Relaxed crystal structures

Ca2PbAlF9 (P-1), relaxed in r2SCAN:
{"group": "P-1", "cell": {"a": 5.354, "b": 5.357, "c": 12.188, "alpha": 91.8, "beta": 100.76, "gamma": 91.64}, "sites": [["Ca", "2i", 0.0408, 0.2589, 0.1139], ["Ca", "2i", 0.45, 0.234, 0.8864], ["Pb", "2i", 0.2741, 0.7794, 0.6046], ["Al", "2i", 0.2018, 0.7086, 0.3177], ["F", "2i", 0.0399, 0.9095, 0.4007], ["F", "2i", 0.0864, 0.3902, 0.7791], ["F", "2i", 0.15, 0.4533, 0.404], ["F", "2i", 0.2507, 0.0113, 0.0053], ["F", "2i", 0.2516, 0.5076, 0.001], ["F", "2i", 0.2549, 0.8876, 0.7899], ["F", "2i", 0.2565, 0.9515, 0.2242], ["F", "2i", 0.3696, 0.5002, 0.2344], ["F", "2i", 0.5004, 0.2002, 0.5935]]}

CaAlF5 (C2/c), relaxed in HSEsol:
{"group": "C2/c", "cell": {"a": 8.669, "b": 6.281, "c": 7.291, "beta": 114.95}, "sites": [["Ca", "4e", 0, 0.4565, 0.25], ["Al", "4a", 0, 0, 0], ["F", "4e", 0, 0.0588, 0.25], ["F", "8f", 0.0103, 0.2839, 0.973], ["F", "8f", 0.222, 0.0162, 0.6132]]}
